Relaxed crystal structures

Pr2RuIrSi2 (P-4m2), relaxed in r2SCAN:
{"group": "P-4m2", "cell": {"a": 4.165, "c": 7.199}, "sites": [["Pr", "2g", 0, 0.5, 0.3218], ["Ru", "1a", 0, 0, 0], ["Ir", "1b", 0.5, 0.5, 0], ["Si", "2g", 0, 0.5, 0.8265]]}

ErRu2IrB2 (Cmmm), relaxed in r2SCAN:
{"group": "Cmmm", "cell": {"a": 5.514, "b": 9.435, "c": 2.998}, "sites": [["Er", "2a", 0, 0, 0], ["Ru", "4f", 0.25, 0.25, 0.5], ["Ir", "2c", 0.5, 0, 0.5], ["B", "4i", 0, 0.3289, 0]]}

CaRu2IrB2 (Cmmm), relaxed in r2SCAN:
{"group": "Cmmm", "cell": {"a": 5.599, "b": 9.655, "c": 2.92}, "sites": [["Ca", "2a", 0, 0, 0], ["Ru", "4f", 0.25, 0.25, 0.5], ["Ir", "2c", 0.5, 0, 0.5], ["B", "4i", 0, 0.3312, 0]]}

Nd2Ru3IrB4 (P-4m2), relaxed in r2SCAN:
{"group": "P-4m2", "cell": {"a": 3.944, "c": 9.846}, "sites": [["Nd", "2g", 0, 0.5, 0.2475], ["Ru", "1a", 0, 0, 0], ["Ru", "1b", 0.5, 0.5, 0], ["Ru", "1c", 0.5, 0.5, 0.5], ["Ir", "1d", 0, 0, 0.5], ["B", "2g", 0, 0.5, 0.5782], ["B", "2g", 0, 0.5, 0.9244]]}

La8Ru3Ir2 (C2/m), relaxed in r2SCAN:
{"group": "C2/m", "cell": {"a": 12.92, "b": 8.536, "c": 7.092, "beta": 90.26}, "sites": [["La", "4i", 0.1115, 0, 0.3288], ["La", "4i", 0.3838, 0, 0.6599], ["La", "8j", 0.1285, 0.2492, 0.834], ["Ru", "2a", 0, 0, 0], ["Ru", "4h", 0, 0.2686, 0.5], ["Ir", "4i", 0.2467, 0, 0.9952]]}

Pr8Ru3Ir2 (C2/m), relaxed in r2SCAN:
{"group": "C2/m", "cell": {"a": 13.051, "b": 8.181, "c": 7.11, "beta": 91.1}, "sites": [["Pr", "4i", 0.1087, 0, 0.341], ["Pr", "4i", 0.3639, 0, 0.6732], ["Pr", "8j", 0.1231, 0.2605, 0.8332], ["Ru", "2a", 0, 0, 0], ["Ru", "4h", 0, 0.2994, 0.5], ["Ir", "4i", 0.2354, 0, 1.0037]]}
